Relaxed surfaces of InGaAs2 (Pmn21)

Miller indices refer to the conventional cell with roughly a = 4.1 Å, b = 7.1 Å, c = 6.8 Å. A slab's termination, or an adsorbate's site, needn't be the most stable one. Unless it was free, the lattice is the bulk crystal's, which may come from another functional.

A (100) slab (12 As, 6 Ga and 6 In atoms), relaxed in r2SCAN+rVV10:
24
Lattice="6.7895 0 0 0 7.1985 0 0 0 24.6467" pbc="T T F"
As 0.812 0.607 6.774
As 4.467 3.214 7.126
In 3.252 0.97 7.543
Ga 6.712 2.62 7.734
In 0.158 6.592 9.033
Ga 3.592 4.117 9.231
As 4.32 6.465 9.201
As 1.092 4.111 9.276
As 0.93 0.709 11.202
In 3.56 0.624 11.335
Ga 0.174 3.039 11.321
As 4.481 3.105 11.307
As 1.086 4.094 13.339
Ga 3.568 4.159 13.325
In 0.165 6.575 13.312
As 4.325 6.49 13.444
As 0.925 0.734 15.445
Ga 0.197 3.081 15.415
As 4.487 3.088 15.371
In 3.553 0.606 15.614
Ga 3.317 4.579 16.912
In 6.646 6.228 17.103
As 1.072 3.984 17.521
As 4.206 6.592 17.873

A (110) slab (12 As, 6 Ga and 6 In atoms), relaxed in r2SCAN+rVV10:
24
Lattice="6.7895 0 0 0 8.2955 0 0 0 22.7973" pbc="T T F"
As 0.736 1.72 6.881
As 1.004 5.566 7.044
In 3.156 1.644 7.666
Ga 3.206 5.651 7.868
In 0.266 7.799 8.24
As 4.384 7.718 8.289
Ga 0.274 3.625 8.371
As 4.518 3.71 8.545
As 1.1 3.542 10.726
In 3.588 7.831 10.845
As 0.954 7.901 10.791
Ga 3.584 3.611 10.858
Ga 0.19 1.611 11.939
As 4.349 5.617 12.006
In 0.193 5.686 11.952
As 4.495 1.68 12.071
As 1.123 1.512 14.252
Ga 3.669 1.597 14.427
As 0.989 5.8 14.508
In 3.661 5.719 14.557
Ga 6.6 7.866 14.93
In 6.551 3.579 15.131
As 4.399 7.952 15.754
As 4.131 3.502 15.917

A (130) slab (20 As, 10 Ga and 10 In atoms), relaxed in r2SCAN+rVV10:
40
Lattice="6.7895 0 0 0 14.3103 0 0 0 22.8633" pbc="T T F"
As 4.201 13.979 6.848
As 1.065 9.046 7.047
As 0.821 2.557 7.126
As 4.476 6.643 7.317
In 6.597 0.234 7.61
In 3.251 1.908 7.723
Ga 3.315 8.694 7.792
Ga 6.77 7.087 7.92
As 4.35 10.443 9.101
In 0.193 10.375 9.158
In 3.557 12.97 9.21
As 0.917 12.918 9.328
Ga 0.206 3.264 9.396
As 1.135 5.555 9.41
Ga 3.631 5.643 9.395
As 4.497 3.334 9.542
As 1.075 2.06 11.396
As 4.361 6.8 11.415
As 0.966 9.35 11.449
In 3.595 9.307 11.352
Ga 0.179 14.048 11.387
Ga 3.574 2.102 11.476
In 0.2 6.843 11.511
As 4.47 14.09 11.468
As 1.102 12.816 13.321
As 4.312 3.232 13.535
Ga 0.236 10.507 13.468
As 4.53 10.595 13.453
Ga 3.601 12.886 13.467
In 0.162 3.18 13.654
In 3.587 5.775 13.705
As 0.955 5.707 13.763
Ga 3.376 9.062 14.943
Ga 6.71 7.456 15.072
In 6.646 14.242 15.141
In 3.202 1.605 15.253
As 1.082 9.506 15.546
As 4.216 13.593 15.737
As 4.46 7.104 15.816
As 0.806 2.171 16.015

A (010) slab (8 As, 4 Ga and 4 In atoms), relaxed in r2SCAN+rVV10 with the first 8 atoms held:
16
Lattice="4.1227 0 0 0 6.7895 0 0 0 26.43" pbc="T T F"
Ga 2.061 0.108 10.941
As 2.061 4.417 11.012
As 0 1.022 11.99
Ga 0 3.503 12.061
As 0 4.284 14.369
In 0 0.106 14.459
In 2.061 3.501 15.741
As 2.061 0.889 15.832
As 0 4.077 6.895
In 0 6.446 7.766
In 2.061 3.609 8.458
As 2.061 0.942 8.627
Ga 2.061 0.226 18.196
As 2.061 4.456 18.252
Ga 0 3.18 18.725
As 0 0.914 19.411

A (120) slab (16 As, 8 Ga and 8 In atoms), relaxed in r2SCAN+rVV10 with the first 12 atoms held:
32
Lattice="6.7895 0 0 0 10.9455 0 0 0 24.3339" pbc="T T F"
As 4.284 2.624 10.203
In 0.106 2.684 10.271
As 1.022 8.9 11.123
Ga 3.503 8.947 11.176
Ga 0.108 6.657 11.688
As 4.417 6.704 11.741
In 3.501 1.974 12.593
As 0.889 2.034 12.661
As 4.284 10.464 12.914
In 0.106 10.524 12.983
As 1.022 5.795 13.834
Ga 3.503 5.841 13.888
As 0.722 8.548 6.883
As 4.138 5.627 7.248
In 3.134 7.982 7.589
In 6.517 6.392 7.883
As 0.921 1.126 8.31
Ga 0.203 9.813 8.938
As 4.444 9.76 9.028
Ga 3.138 0.856 9.057
In 3.514 5.128 9.772
As 0.864 5.172 9.898
Ga 0.144 3.549 14.425
As 4.438 3.624 14.413
In 6.495 7.493 15.329
In 3.579 9.643 15.336
As 0.916 9.795 15.429
As 4.051 7.115 15.942
Ga 3.259 2.301 16.088
Ga 6.602 0.772 16.414
As 0.978 2.869 16.631
As 4.357 0.47 17.17

A (120) slab (32 As, 16 Ga and 16 In atoms), relaxed in r2SCAN+rVV10:
64
Lattice="6.7895 0 0 0 21.891 0 0 0 25.5754" pbc="T T F"
As 0.799 19.492 6.898
As 4.211 16.628 7.234
In 3.217 18.983 7.633
In 6.601 17.336 7.9
As 1.009 1.096 8.263
As 1.074 11.882 8.33
As 4.477 9.561 9
Ga 0.272 20.753 8.955
Ga 3.214 0.895 9.057
Ga 3.319 11.661 9.142
As 4.517 20.734 9.117
As 0.758 5.363 9.497
Ga 6.773 10.102 9.517
In 3.551 16.057 9.722
As 0.917 16.067 9.906
As 4.398 2.751 10.046
In 0.28 2.829 10.104
In 0.186 13.544 10.175
As 4.344 13.58 10.188
In 3.176 5.051 10.268
As 1.092 19.806 11.122
As 1.126 8.831 11.244
Ga 3.629 8.954 11.225
Ga 3.578 19.853 11.258
Ga 0.186 6.538 11.556
Ga 0.178 17.573 11.71
As 4.477 17.595 11.706
As 4.486 6.706 11.817
In 3.599 2.004 12.48
As 0.962 2.075 12.532
In 3.597 12.906 12.636
As 0.963 12.963 12.626
As 4.357 21.427 12.95
In 0.202 21.483 12.939
As 4.357 10.423 13.043
In 0.204 10.494 13.095
As 1.091 5.793 13.758
As 1.082 16.794 13.869
Ga 3.572 16.816 13.865
Ga 3.581 5.96 14.02
As 4.521 3.667 14.331
Ga 0.183 14.536 14.317
Ga 0.234 3.544 14.351
As 4.487 14.583 14.453
In 6.571 7.447 15.308
As 0.949 20.81 15.387
In 3.58 20.845 15.4
As 1.003 9.747 15.53
In 3.674 9.67 15.471
As 4.312 18.322 15.67
In 0.156 18.333 15.853
Ga 3.378 2.396 16.058
As 4.153 7.136 16.078
Ga 6.714 0.837 16.433
Ga 6.609 11.604 16.519
As 1.122 13.655 16.459
As 1.082 2.937 16.575
Ga 3.667 13.637 16.621
As 4.469 0.616 17.246
As 4.404 11.403 17.312
In 3.206 17.053 17.675
In 6.612 15.407 17.942
As 0.817 17.762 18.341
As 4.194 14.897 18.677
